Relaxed structures: P63/mmc Na3Sb(0001) on R-3 MgTiO3(0001)

1 cell of Na3Sb(0001) on 1 of MgTiO3(0001), with [1-210] along [1-210]; the film is strained by −4.8% and −4.8% in the plane and +0.6% along its normal. The learned potential PET-MAD placed the film on the substrate, for up to three pairs of terminations. DFT then relaxed up to 6 Å on each side of the interface, with the rest of the substrate held and the rest of the film rigid, and the same atoms of each slab alone.

The interface (8 Mg, 15 Na, 24 O, 5 Sb and 8 Ti atoms), relaxed in r2SCAN+rVV10:
60
Lattice="5.0446 0 0 -2.5223 4.3688 0 0 0 53.76" pbc="T T F"
Mg 2.52 4.367 6.812
O 1.862 0.048 7.142
O 4.069 1.589 7.141
O 1.63 2.729 7.144
Ti -0.003 2.912 7.966
Ti 2.519 1.456 8.475
O 0.848 1.59 9.34
O -1.569 2.838 9.339
O 0.72 4.308 9.338
Mg 0 0.001 10.29
Mg 0 2.913 10.832
O 1.538 0.084 11.756
O 4.203 1.29 11.756
O 1.826 2.995 11.756
Ti 2.522 1.456 12.558
Ti 0 0 13.172
O 3.364 0.166 13.974
O 0.984 1.372 13.974
O 3.219 2.83 13.974
Mg 0 2.913 14.87
Mg 2.522 1.456 15.461
O -0.697 1.538 16.357
O 1.538 2.996 16.357
O -0.842 4.203 16.357
Ti 0 0 17.159
Ti 0 2.913 17.773
O 0.697 1.374 18.575
O -1.68 3.078 18.575
O 0.984 4.285 18.575
Mg 2.523 1.456 19.471
Mg 0 0 20.058
O 1.825 0.063 20.975
O 4.078 1.548 20.975
O 1.666 2.756 20.975
Ti 0.001 2.912 21.826
Ti 2.523 1.456 22.348
O 0.884 1.62 23.194
O -1.559 2.793 23.194
O 0.678 4.323 23.193
Mg -2.521 4.368 23.839
Na 0.001 2.912 24.949
Na 2.522 1.456 26.184
Sb 2.522 4.368 26.682
Na -0.001 2.912 28.142
Na 5.042 0 29.794
Na 2.521 1.456 31.356
Sb -0.001 2.911 31.357
Na 5.044 0 32.924
Na -0.002 2.912 34.529
Na 2.521 1.456 36.098
Sb 2.521 4.368 36.098
Na -0.001 2.912 37.666
Na 5.044 0 39.271
Na 2.521 1.456 40.841
Sb -0.001 2.911 40.841
Na 5.044 0 42.408
Na 0.001 2.921 43.968
Na 2.518 1.458 45.419
Sb 5.041 0.001 45.606
Na -0.002 2.916 47.05

The strained slab of P63/mmc Na3Sb(0001) alone (15 Na and 5 Sb atoms), relaxed in r2SCAN+rVV10:
20
Lattice="5.0446 0 0 -2.5223 4.3688 0 0 0 35.84" pbc="T T F"
Na -0.015 2.913 6.963
Sb 5.025 0.004 8.412
Na 2.5 1.458 8.614
Na -0.021 2.907 10.05
Na 5.031 0.004 11.616
Na 2.505 1.465 13.184
Sb -0.018 2.921 13.185
Na 5.028 0.009 14.752
Na -0.018 2.921 16.357
Sb 5.027 0.008 17.925
Na 2.504 1.465 17.926
Na -0.017 2.921 19.494
Na 5.027 0.009 21.099
Na 2.505 1.465 22.668
Sb -0.018 2.921 22.669
Na 5.028 0.009 24.236
Na -0.015 2.93 25.796
Na 2.502 1.467 27.246
Sb 5.025 0.01 27.433
Na -0.018 2.925 28.877
